Relaxed structures from a DFT study of gaseous GeHBr3; name: tribromogermane

They can include metastable forms and fragments. An ion may have rearranged or come apart. Learned potentials proposed many of the starting structures.

The neutral form of GeHBr3 (3 Br, 1 Ge and 1 H atoms, singlet), relaxed in ωB97X-D3(BJ):
5
pbc="F F F"
Ge 0.123 -0.092 -0.069
H 1.231 -0.93 -0.691
Br 0.787 2.07 0.138
Br -0.403 -0.889 1.992
Br -1.737 -0.159 -1.37

The cation of GeHBr3 (3 Br, 1 Ge and 1 H atoms, charge +1, doublet), relaxed in ωB97X-D3(BJ):
5
pbc="F F F"
Ge 0.235 -0.296 0.055
H 1.333 -0.996 -0.716
Br 0.36 2.026 -0.11
Br -0.345 -0.982 2.071
Br -1.583 0.248 -1.3

The anion of GeHBr3 (3 Br, 1 Ge and 1 H atoms, charge -1, doublet), relaxed in ωB97X-D3(BJ):
5
pbc="F F F"
Ge 0.046 0.088 0.199
H 1.042 -0.855 -0.532
Br 1.337 2.219 -0.209
Br -0.694 -1.588 1.939
Br -1.731 0.135 -1.398
